Relaxed structures: R-3 ZnPdF6(0001) on R-3c InF3(0001)

2 cells of ZnPdF6(0001) on 2 of InF3(0001), with [11-20] along [11-20]; the film is strained by +4.5% and +4.5% in the plane and −4.0% along its normal. The learned potential PET-MAD placed the film on the substrate, for up to three pairs of terminations. DFT then relaxed up to 6 Å on each side of the interface, with the rest of the substrate held and the rest of the film rigid, and the same atoms of each slab alone.

The interface (96 F, 16 In, 8 Pd and 8 Zn atoms), relaxed in r2SCAN+rVV10:
128
Lattice="-2.5413 4.4017 0 -7.6241 -4.4017 0 0 0 50.4" pbc="T T F"
F -7.574 -0.059 7.637
F -2.084 1.088 7.738
F -2.796 3.577 7.743
F -6.876 -2.542 7.896
F -5.333 1.786 7.876
F -4.351 -0.766 8.052
In -8.661 -1.655 8.488
In -4.901 -2.673 8.643
In -2.245 -0.776 8.586
F -8.604 -0.086 9.989
F -0.878 1.467 10.148
F -3.448 3.019 10.136
F -5.869 -1.537 10.177
F -3.274 -0.027 10.282
F -6.116 1.396 10.254
In -5.061 -0.015 11.361
In -0.014 0.021 11.406
F -6.756 -2.97 12.608
F -4.277 -1.467 12.608
F -6.756 0.036 12.608
F -1.673 0.036 12.608
F -4.215 1.431 12.608
F -1.736 2.934 12.608
In -5.083 -2.934 13.843
In -2.541 1.467 13.843
F -5.951 -1.503 15.078
F -8.43 0 15.078
F -3.347 0 15.078
F -5.951 1.503 15.078
F -0.868 1.503 15.078
F -3.409 2.898 15.078
In -7.624 -1.467 16.313
In -2.541 -1.467 16.313
F -6.819 -2.934 17.549
F -9.297 -1.431 17.549
F -4.215 -1.431 17.549
F -6.756 -0.036 17.549
F -1.673 -0.036 17.549
F -4.277 1.467 17.549
In -5.083 0 18.784
In 0 0 18.784
F -5.888 -1.467 20.019
F -8.492 0.036 20.019
F -3.409 0.036 20.019
F -5.951 1.431 20.019
F -0.868 1.431 20.019
F -3.347 2.934 20.019
In -2.543 1.467 21.234
In -5.082 -2.934 21.265
F -6.758 -2.844 22.482
F -4.148 -1.533 22.494
F -6.897 -0.007 22.535
F -1.704 0.019 22.459
F -4.196 1.482 22.497
F -1.733 2.891 22.5
In -5 2.962 23.704
In -7.707 -1.5 23.758
F -5.966 -1.431 24.94
F -3.405 -0.027 24.924
F -8.384 -3.005 24.972
F -5.891 1.546 24.983
F -3.442 2.974 25.027
F -8.492 -0.108 25.051
In -5.091 0.012 26.061
Zn -2.538 4.382 26.06
F -6.663 -3.051 27.331
F -4.359 -1.535 27.34
F -1.653 0.18 27.312
F -1.853 2.918 27.345
F -6.763 0.102 27.374
F -4.146 1.388 27.361
Pd -5.108 -2.947 28.434
Pd -2.52 1.482 28.414
F -5.973 -1.616 29.501
F -3.223 0.041 29.497
F -8.355 0.059 29.529
F -6.064 1.555 29.531
F -0.941 1.579 29.49
F -3.402 2.787 29.53
Zn -7.632 -1.467 30.634
Zn -5.077 2.934 30.61
F -6.903 -2.986 31.722
F -9.301 -1.341 31.725
F -4.218 -1.341 31.725
F -6.676 -0.079 31.723
F -1.593 -0.079 31.723
F -4.361 1.416 31.722
Pd -5.085 -0.002 32.805
Pd -2.543 4.4 32.805
F -5.807 -1.419 33.89
F -8.575 0.077 33.886
F -3.492 0.077 33.886
F -5.955 1.335 33.885
F -0.872 1.335 33.885
F -3.265 2.983 33.89
Zn -7.628 1.464 34.991
Zn -2.546 1.464 34.991
F -6.759 -2.808 36.093
F -9.217 -1.546 36.091
F -4.135 -1.546 36.091
F -6.903 -0.052 36.09
F -1.82 -0.052 36.09
F -4.218 1.594 36.093
Pd -7.626 -1.469 37.173
Pd -5.085 2.932 37.173
F -8.348 -2.886 38.259
F -6.034 -1.39 38.254
F -8.496 -0.133 38.253
F -3.414 -0.133 38.253
F -5.807 1.516 38.259
F -3.492 3.011 38.254
Zn -5.063 0.001 39.315
Zn -0.033 -0.011 39.336
F -4.331 -1.512 40.414
F -1.641 0.134 40.449
F -4.165 1.373 40.424
F -6.774 0.043 40.549
F -6.737 -2.916 40.58
F -1.725 2.956 40.584
Pd -4.98 -2.87 41.605
Pd -2.637 1.413 41.593
Zn -7.67 -1.503 41.803
F -3.332 0.024 42.572
F -5.989 1.583 42.622
F -5.869 -1.562 42.665
F -8.216 0.141 42.74
F -1.077 1.526 42.723
F -3.477 2.681 42.654

The strained slab of R-3 ZnPdF6(0001) alone (48 F, 8 Pd and 8 Zn atoms), relaxed in r2SCAN+rVV10:
64
Lattice="-2.5413 4.4017 0 -7.6241 -4.4017 0 0 0 28.8" pbc="T T F"
F -6.544 -2.973 6.687
F -1.96 2.784 6.665
F -1.77 0.081 6.762
F -6.696 0.249 6.756
F -4.195 1.355 6.816
F -4.243 -1.496 6.851
Zn -7.572 -4.36 7.561
Pd -2.646 1.402 7.809
Pd -7.521 1.525 7.819
F -8.455 -0.016 8.814
F -0.891 1.445 8.815
F -3.387 2.888 8.854
F -5.958 -1.585 8.962
F -3.302 0.056 8.998
F -5.991 1.539 8.984
Zn -7.589 -1.458 10.012
Zn -2.568 -1.474 10.048
F -6.9 -2.986 11.133
F -9.298 -1.34 11.136
F -4.215 -1.34 11.136
F -6.673 -0.078 11.134
F -1.59 -0.078 11.134
F -4.359 1.416 11.133
Pd -5.082 -0.002 12.217
Pd -2.54 4.4 12.217
F -5.804 -1.419 13.302
F -8.572 0.077 13.297
F -3.489 0.077 13.297
F -5.952 1.335 13.296
F -0.869 1.335 13.296
F -3.263 2.983 13.302
Zn -7.626 1.464 14.402
Zn -2.543 1.464 14.402
F -6.756 -2.808 15.504
F -9.214 -1.546 15.502
F -4.132 -1.546 15.502
F -6.9 -0.052 15.501
F -1.817 -0.051 15.501
F -4.215 1.594 15.504
Pd -7.623 -1.469 16.585
Pd -5.082 2.932 16.585
F -8.345 -2.886 17.67
F -6.031 -1.39 17.665
F -8.493 -0.132 17.664
F -3.411 -0.132 17.664
F -5.804 1.516 17.67
F -3.489 3.011 17.665
Zn -5.061 0.001 18.727
Zn -0.03 -0.011 18.747
F -4.328 -1.512 19.825
F -4.162 1.373 19.835
F -1.638 0.134 19.861
F -6.734 -2.915 19.992
F -6.772 0.044 19.96
F -1.722 2.956 19.995
Pd -4.977 -2.87 21.017
Pd -2.634 1.414 21.004
Zn -7.667 -1.503 21.215
F -3.329 0.024 21.983
F -5.986 1.583 22.034
F -5.866 -1.562 22.077
F -1.074 1.527 22.134
F -3.474 2.681 22.065
F -8.213 0.141 22.151
